Relaxed surfaces of Mo3Al2C (P4132)

Miller indices refer to the conventional cell with roughly a = 6.9 Å. A slab's termination, or an adsorbate's site, needn't be the most stable one. Unless it was free, the lattice is the bulk crystal's, which may come from another functional.

A (110) slab with H added as an adsorbate (16 Al, 8 C, 1 H and 24 Mo atoms), relaxed in RPBE with the first 28 atoms held:
49
Lattice="6.9104 0 0 0 9.7728 0 0 0 23.6003" pbc="T T F"
Al 4.778 0.117 6.175
Al 3.86 7.212 6.175
Mo 5.273 2.765 6.332
Mo 3.365 4.565 6.332
Al 2.725 1.861 6.542
Al 5.913 5.469 6.542
C 0.864 8.551 7.156
Mo 0.347 0.774 7.521
Mo 1.38 6.556 7.521
Mo 0.864 3.665 7.645
Mo 5.904 8.046 7.896
Mo 2.734 9.056 7.896
C 6.048 2.474 8.171
C 2.59 4.856 8.171
Mo 4.319 3.665 8.692
Mo 4.887 0.818 8.964
Mo 3.751 6.512 8.964
Al 2.262 1.728 9.231
Al 6.376 5.601 9.231
C 4.319 8.551 9.27
Al 0.461 0.032 10.017
Al 1.267 7.298 10.017
Mo 6.606 2.899 10.191
Mo 2.032 4.43 10.191
Mo 5.487 7.786 10.91
Mo 3.151 9.317 10.91
Al 3.916 2.411 11.084
Al 4.722 4.918 11.084
Al 5.71 0.712 11.848
C 0.865 3.663 11.827
Al 2.929 6.616 11.849
Mo 1.43 1.604 12.158
Mo 0.298 5.722 12.155
Mo 0.861 8.551 12.434
C 6.029 7.367 12.918
C 2.61 9.728 12.919
Mo 6.198 3.164 13.203
Mo 2.443 4.164 13.202
Mo 4.323 8.551 13.473
Mo 3.783 1.654 13.588
Mo 4.857 5.67 13.589
C 4.32 3.662 13.902
Al 6.197 0.606 14.482
Al 2.449 6.721 14.485
Mo 6.85 7.643 14.81
Mo 1.793 9.455 14.81
Al 1.325 2.337 14.94
Al 0.408 4.99 14.939
H 0.869 8.547 16.204

A (110) slab with H added as an adsorbate (16 Al, 8 C, 1 H and 24 Mo atoms), relaxed in RPBE with the first 28 atoms held:
49
Lattice="6.9104 0 0 0 9.7728 0 0 0 23.6003" pbc="T T F"
Al 4.778 0.117 6.175
Al 3.86 7.212 6.175
Mo 5.273 2.765 6.332
Mo 3.365 4.565 6.332
Al 2.725 1.861 6.542
Al 5.913 5.469 6.542
C 0.864 8.551 7.156
Mo 0.347 0.774 7.521
Mo 1.38 6.556 7.521
Mo 0.864 3.665 7.645
Mo 5.904 8.046 7.896
Mo 2.734 9.056 7.896
C 6.048 2.474 8.171
C 2.59 4.856 8.171
Mo 4.319 3.665 8.692
Mo 4.887 0.818 8.964
Mo 3.751 6.512 8.964
Al 2.262 1.728 9.231
Al 6.376 5.601 9.231
C 4.319 8.551 9.27
Al 0.461 0.032 10.017
Al 1.267 7.298 10.017
Mo 6.606 2.899 10.191
Mo 2.032 4.43 10.191
Mo 5.487 7.786 10.91
Mo 3.151 9.317 10.91
Al 3.916 2.411 11.084
Al 4.722 4.918 11.084
Al 5.701 0.689 11.852
C 0.864 3.665 11.921
Al 2.936 6.64 11.852
Mo 1.424 1.662 12.131
Mo 0.302 5.667 12.131
Mo 0.865 8.551 12.408
C 6.053 7.358 12.915
C 2.585 9.746 12.914
Mo 5.921 3.175 13.056
Mo 2.717 4.155 13.056
Mo 4.318 8.551 13.468
Mo 3.776 1.642 13.642
Mo 4.862 5.688 13.644
C 4.319 3.665 14.448
Al 2.464 6.763 14.549
Al 6.171 0.566 14.551
Mo 6.839 7.607 14.75
Mo 1.795 9.493 14.748
Al 1.283 2.388 14.835
Al 0.444 4.94 14.836
H 4.317 3.665 15.549

A (110) slab (16 Al, 8 C and 24 Mo atoms), relaxed in RPBE with the first 28 atoms held:
48
Lattice="6.9104 0 0 0 9.7728 0 0 0 23.6003" pbc="T T F"
Al 4.778 0.117 6.175
Al 3.86 7.212 6.175
Mo 5.273 2.765 6.332
Mo 3.365 4.565 6.332
Al 2.725 1.861 6.542
Al 5.913 5.469 6.542
C 0.864 8.551 7.156
Mo 0.347 0.774 7.521
Mo 1.38 6.556 7.521
Mo 0.864 3.665 7.645
Mo 5.904 8.046 7.896
Mo 2.734 9.056 7.896
C 6.048 2.474 8.171
C 2.59 4.856 8.171
Mo 4.319 3.665 8.692
Mo 4.887 0.818 8.964
Mo 3.751 6.512 8.964
Al 2.262 1.728 9.231
Al 6.376 5.601 9.231
C 4.319 8.551 9.27
Al 0.461 0.032 10.017
Al 1.267 7.298 10.017
Mo 6.606 2.899 10.191
Mo 2.032 4.43 10.191
Mo 5.487 7.786 10.91
Mo 3.151 9.317 10.91
Al 3.916 2.411 11.084
Al 4.722 4.918 11.084
C 0.864 3.664 11.829
Al 5.716 0.714 11.87
Al 2.922 6.616 11.87
Mo 1.431 1.624 12.139
Mo 0.297 5.704 12.138
Mo 0.862 8.551 12.411
C 6.043 7.359 12.928
C 2.594 9.739 12.928
Mo 6.193 3.16 13.204
Mo 2.446 4.17 13.204
Mo 4.321 8.551 13.466
Mo 3.799 1.67 13.58
Mo 4.838 5.658 13.581
C 4.319 3.664 13.939
Al 6.182 0.584 14.56
Al 2.458 6.746 14.561
Mo 6.82 7.652 14.768
Mo 1.822 9.453 14.769
Al 1.323 2.328 14.931
Al 0.406 5.003 14.93
